Relaxed structures: I41/amd Sn(110) on Im-3m Fe(100)

5 cells of Sn(110) on 8 of Fe(100), with [1-10] along [011]; the film is strained by +1.4% and −2.2% in the plane and +0.6% along its normal. The learned potential PET-MAD placed the film on the substrate, for up to three pairs of terminations. DFT then relaxed up to 6 Å on each side of the interface, with the rest of the substrate held and the rest of the film rigid, and the same atoms of each slab alone.

The interface (Fe72Sn30), relaxed in r2SCAN+rVV10:
102
Lattice="-5.7099 5.7099 0 -2.855 -8.5649 0 0 0 38.4" pbc="T T F"
Fe -2.855 -5.71 7.339
Fe -5.71 -2.855 7.339
Fe -2.855 -2.855 7.339
Fe -5.71 0 7.339
Fe -2.855 0 7.339
Fe 0 0 7.339
Fe -5.71 2.855 7.339
Fe -2.855 2.855 7.339
Fe -4.282 -4.282 8.767
Fe -1.427 -4.282 8.767
Fe -7.137 -1.427 8.767
Fe -4.282 -1.428 8.767
Fe -1.427 -1.427 8.767
Fe -4.282 1.427 8.767
Fe -1.427 1.427 8.767
Fe -4.282 4.282 8.767
Fe -2.855 -5.71 10.194
Fe -5.71 -2.855 10.194
Fe -2.855 -2.855 10.194
Fe -5.71 0 10.194
Fe -2.855 0 10.194
Fe 0 0 10.194
Fe -5.71 2.855 10.194
Fe -2.855 2.855 10.194
Fe -4.282 -4.282 11.622
Fe -1.427 -4.282 11.622
Fe -7.137 -1.427 11.622
Fe -4.282 -1.428 11.622
Fe -1.427 -1.427 11.622
Fe -4.282 1.427 11.622
Fe -1.427 1.427 11.622
Fe -4.282 4.282 11.622
Fe -2.855 -5.71 13.049
Fe -5.71 -2.855 13.049
Fe -2.855 -2.855 13.049
Fe -5.71 0 13.049
Fe -2.855 0 13.049
Fe 0 0 13.049
Fe -5.71 2.855 13.049
Fe -2.855 2.855 13.049
Fe -4.28 -4.285 14.471
Fe -1.43 -4.286 14.473
Fe -7.137 -1.426 14.472
Fe -4.277 -1.42 14.47
Fe -1.427 -1.425 14.475
Fe -4.283 1.429 14.472
Fe -1.429 1.426 14.475
Fe -4.285 4.278 14.465
Fe -2.864 -8.552 15.906
Fe -2.855 -5.723 15.921
Fe -2.843 -2.855 15.903
Fe -5.703 -2.845 15.883
Fe -5.713 0.013 15.913
Fe -2.846 0.027 15.928
Fe -5.732 2.836 15.91
Fe -2.846 2.835 15.91
Fe -7.13 -4.282 17.259
Fe -4.278 -4.265 17.31
Fe -7.114 -1.434 17.339
Fe -4.278 -1.426 17.3
Fe -1.447 -1.427 17.35
Fe -1.447 -4.29 17.366
Fe -4.301 1.434 17.375
Fe -1.424 1.423 17.401
Fe -2.845 -5.669 18.715
Fe -5.767 -5.485 18.734
Fe -8.375 -2.975 18.727
Fe -5.745 2.935 18.692
Fe -5.66 -2.894 18.812
Fe -5.669 -0.124 18.807
Fe -2.946 -0.098 18.764
Fe -3.005 -2.814 18.858
Sn -4.273 -7.126 20.385
Sn -4.371 1.689 20.532
Sn -1.599 -4.385 20.664
Sn -7.068 -1.705 20.713
Sn -1.115 -1.449 20.696
Sn -4.751 -4.227 20.965
Sn -4.112 -1.281 21.051
Sn -3.698 2.371 23.295
Sn -3.075 -4.245 23.549
Sn -7.355 -1.263 23.601
Sn -0.99 -1.747 23.656
Sn -4.063 -1.363 24.259
Sn -1.493 0.999 24.828
Sn -6.069 -3.726 24.858
Sn -5.934 1.24 24.88
Sn -4.258 -5.065 26.893
Sn -1.974 -2.781 26.893
Sn -5.971 -1.067 26.893
Sn -3.687 1.216 26.893
Sn -5.4 5.213 26.893
Sn -3.414 -7.072 29.025
Sn -5.127 -3.075 29.025
Sn -2.843 -0.791 29.025
Sn -6.84 0.922 29.025
Sn -4.556 3.206 29.025
Sn -3.125 -3.923 31.038
Sn -7.122 -2.21 31.038
Sn -0.841 -1.639 31.038
Sn -4.838 0.074 31.038
Sn -2.554 2.358 31.038

The strained slab of I41/amd Sn(110) alone (Sn30), relaxed in r2SCAN+rVV10:
30
Lattice="-5.7099 5.7099 0 -2.855 -8.5649 0 0 0 24" pbc="T T F"
Sn -5.523 -4.643 6.839
Sn -3.239 -2.359 6.838
Sn -7.236 -0.645 6.838
Sn -0.955 -0.074 6.838
Sn -4.952 1.639 6.839
Sn -3.08 -4.756 8.775
Sn -7.077 -3.042 8.774
Sn -4.793 -0.759 8.774
Sn -2.509 1.525 8.775
Sn -6.507 3.239 8.774
Sn -2.683 -7.101 10.99
Sn -4.396 -3.104 10.99
Sn -2.112 -0.82 10.99
Sn -6.108 0.893 10.99
Sn -3.824 3.178 10.99
Sn -4.441 -5.75 13.01
Sn -2.157 -3.466 13.01
Sn -6.153 -1.753 13.01
Sn -3.87 0.531 13.01
Sn -5.582 4.528 13.01
Sn -3.596 -7.758 15.142
Sn -5.309 -3.761 15.142
Sn -3.025 -1.477 15.142
Sn -7.022 0.236 15.142
Sn -4.738 2.52 15.142
Sn -3.307 -4.609 17.155
Sn -7.304 -2.896 17.155
Sn -1.023 -2.325 17.155
Sn -5.02 -0.612 17.155
Sn -2.736 1.672 17.155
